Relaxed structures from a DFT study of gaseous Mn(OH)2; name: dihydroxomanganese

They can include metastable forms and fragments. An ion may have rearranged or come apart. Learned potentials proposed many of the starting structures.

The neutral form of Mn(OH)2 (2 H, 1 Mn and 2 O atoms, sextet), relaxed in ωB97X-D3(BJ):
5
pbc="F F F"
Mn -0.079 0.104 -0.018
O -1.275 -0.881 -0.993
H -1.656 -1.747 -0.864
O 1.032 1.199 0.94
H 1.978 1.325 0.935

The cation of Mn(OH)2 (2 H, 1 Mn and 2 O atoms, charge +1, quintet), relaxed in ωB97X-D3(BJ):
5
pbc="F F F"
Mn -0.592 -0.023 0.873
O -1.093 -0.864 -0.52
H -0.749 -0.996 -1.414
O 0.871 0.848 0.855
H 1.563 1.034 0.206

The anion of Mn(OH)2 (2 H, 1 Mn and 2 O atoms, charge -1, quintet), relaxed in ωB97X-D3(BJ):
5
pbc="F F F"
Mn 0.099 0 -0.141
O -1.077 -1.02 -1.207
H -1.905 -1.225 -0.764
O 1.505 1.021 0.591
H 1.378 1.224 1.522
